Relaxed structures from a DFT study of atomic F adsorbed on Si-terminated MnP-type RhSi(011) (axes b < a < c)

They can include metastable forms and reference structures, such as a clean host or a free molecule. Learned potentials proposed many of the starting structures, and made any amorphous part.

A slab (FRh48Si48), relaxed in rev-vdW-DF2 with the first 48 atoms held:
97
Lattice="13.2151 0 0 -5.5688 11.9845 0 0 0 22.5" pbc="T T F"
Si 12.645 1.027 6
Si 5.431 1.414 6
Si 7.949 4.023 6
Si 0.735 4.41 6
Si 3.253 7.019 6
Si 9.255 7.406 6
Si -1.443 10.016 6
Si 4.559 10.403 6
Rh 10.353 0.718 6.726
Rh 1.421 2.201 6.726
Rh 5.657 3.714 6.726
Rh 9.94 5.197 6.726
Rh 0.961 6.71 6.726
Rh 5.244 8.194 6.726
Rh -3.735 9.707 6.726
Rh 0.548 11.19 6.726
Rh 3.475 0.243 6.992
Rh 7.711 1.756 6.992
Rh -1.221 3.239 6.992
Rh 3.015 4.752 6.992
Rh 7.298 6.235 6.992
Rh -1.681 7.748 6.992
Rh 2.602 9.231 6.992
Rh 6.838 10.744 6.992
Si 3.701 2.543 7.718
Si 9.702 2.93 7.718
Si -0.995 5.539 7.718
Si 5.006 5.926 7.718
Si 7.524 8.535 7.718
Si 0.31 8.922 7.718
Si 2.828 11.531 7.718
Si -4.386 11.918 7.718
Si 0.161 2.173 8.795
Si 6.162 2.559 8.795
Si 8.68 5.169 8.795
Si 1.466 5.556 8.795
Si 3.984 8.165 8.795
Si -3.23 8.552 8.795
Si -0.712 11.161 8.795
Si 5.289 11.548 8.795
Rh 6.848 0.35 9.521
Rh 11.084 1.863 9.521
Rh 2.152 3.346 9.521
Rh 6.388 4.859 9.521
Rh -2.544 6.343 9.521
Rh 1.692 7.856 9.521
Rh 5.975 9.339 9.521
Rh -3.004 10.852 9.521
Rh 4.224 1.395 9.73
Rh 8.441 2.919 9.731
Rh -0.473 4.389 9.726
Rh 3.742 5.92 9.728
Rh 8.047 7.387 9.73
Rh -0.955 8.912 9.723
Rh 3.353 10.383 9.713
Rh 7.567 11.908 9.729
Si 9.124 0.704 10.486
Si 1.929 1.082 10.48
Si 4.428 3.708 10.477
Si 10.448 4.082 10.488
Si -0.261 6.709 10.484
Si 5.75 7.076 10.478
Si 8.25 9.697 10.48
Si 1.06 10.066 10.469
Si 5.622 0.46 11.672
Si 11.706 0.801 11.666
Si 0.917 3.459 11.661
Si 7.019 3.791 11.666
Si 9.45 6.463 11.668
Si 2.271 6.815 11.706
Si 4.74 9.462 11.659
Si -2.381 9.776 11.662
Rh 3.015 4.583 12.246
Rh -1.664 7.568 12.243
Rh 2.445 9.169 12.214
Rh 3.317 0.169 12.253
Rh 7.71 1.576 12.264
Rh -1.385 3.168 12.263
Rh 7.14 6.166 12.254
Rh 6.84 10.573 12.26
Rh 0.721 1.171 12.503
Rh 5.018 2.644 12.495
Rh 9.241 4.176 12.509
Rh 0.322 5.629 12.464
Rh 4.534 7.163 12.491
Rh 8.839 8.637 12.5
Rh -0.161 10.136 12.464
Rh 4.145 11.637 12.508
Si 9.935 1.957 13.049
Si 2.718 2.352 13.036
Si 5.24 4.954 13.03
Si 6.53 8.339 13.037
Si -4.147 10.942 13.041
Si -1.967 5.358 13.06
Si 1.835 11.304 13.053
Si 0.541 7.95 13.273
F 0.733 7.849 14.881

A slab (FRh48Si48), relaxed in rev-vdW-DF2 with the first 48 atoms held:
97
Lattice="13.2151 0 0 -5.5688 11.9845 0 0 0 22.5" pbc="T T F"
Si 12.645 1.027 6
Si 5.431 1.414 6
Si 7.949 4.023 6
Si 0.735 4.41 6
Si 3.253 7.019 6
Si 9.255 7.406 6
Si -1.443 10.016 6
Si 4.559 10.403 6
Rh 10.353 0.718 6.726
Rh 1.421 2.201 6.726
Rh 5.657 3.714 6.726
Rh 9.94 5.197 6.726
Rh 0.961 6.71 6.726
Rh 5.244 8.194 6.726
Rh -3.735 9.707 6.726
Rh 0.548 11.19 6.726
Rh 3.475 0.243 6.992
Rh 7.711 1.756 6.992
Rh -1.221 3.239 6.992
Rh 3.015 4.752 6.992
Rh 7.298 6.235 6.992
Rh -1.681 7.748 6.992
Rh 2.602 9.231 6.992
Rh 6.838 10.744 6.992
Si 3.701 2.543 7.718
Si 9.702 2.93 7.718
Si -0.995 5.539 7.718
Si 5.006 5.926 7.718
Si 7.524 8.535 7.718
Si 0.31 8.922 7.718
Si 2.828 11.531 7.718
Si -4.386 11.918 7.718
Si 0.161 2.173 8.795
Si 6.162 2.559 8.795
Si 8.68 5.169 8.795
Si 1.466 5.556 8.795
Si 3.984 8.165 8.795
Si -3.23 8.552 8.795
Si -0.712 11.161 8.795
Si 5.289 11.548 8.795
Rh 6.848 0.35 9.521
Rh 11.084 1.863 9.521
Rh 2.152 3.346 9.521
Rh 6.388 4.859 9.521
Rh -2.544 6.343 9.521
Rh 1.692 7.856 9.521
Rh 5.975 9.339 9.521
Rh -3.004 10.852 9.521
Rh 4.226 1.397 9.732
Rh 8.445 2.914 9.735
Rh -0.472 4.395 9.737
Rh 3.752 5.925 9.743
Rh 8.045 7.391 9.732
Rh -0.95 8.912 9.734
Rh 3.35 10.384 9.734
Rh 7.573 11.909 9.754
Si 9.135 0.691 10.519
Si 1.945 1.084 10.483
Si 4.435 3.706 10.484
Si 10.447 4.084 10.489
Si -0.268 6.704 10.489
Si 5.768 7.057 10.493
Si 8.265 9.69 10.509
Si 1.052 10.078 10.485
Si 11.727 0.847 11.626
Si 4.735 9.433 11.589
Si 5.638 0.471 11.667
Si 0.935 3.486 11.666
Si 7.03 3.798 11.662
Si 9.449 6.482 11.667
Si 2.321 6.802 11.665
Si -2.369 9.8 11.67
Rh 6.819 10.603 12.246
Rh 3.334 0.183 12.273
Rh 7.74 1.583 12.271
Rh -1.366 3.187 12.277
Rh 3.037 4.598 12.274
Rh 7.156 6.165 12.288
Rh -1.671 7.595 12.28
Rh 2.45 9.169 12.255
Rh 0.735 1.182 12.496
Rh 5.034 2.647 12.504
Rh 9.252 4.176 12.516
Rh 0.332 5.657 12.512
Rh 4.557 7.188 12.518
Rh 8.836 8.66 12.548
Rh -0.138 10.173 12.514
Rh 4.192 11.636 12.593
Si 2.728 2.363 13.038
Si 5.261 4.952 13.048
Si -1.974 5.363 13.049
Si 9.959 1.973 13.069
Si 0.559 7.96 13.061
Si 6.556 8.326 13.055
Si -4.124 10.955 13.065
Si 1.874 11.347 13.063
F 5.559 10.679 14.135
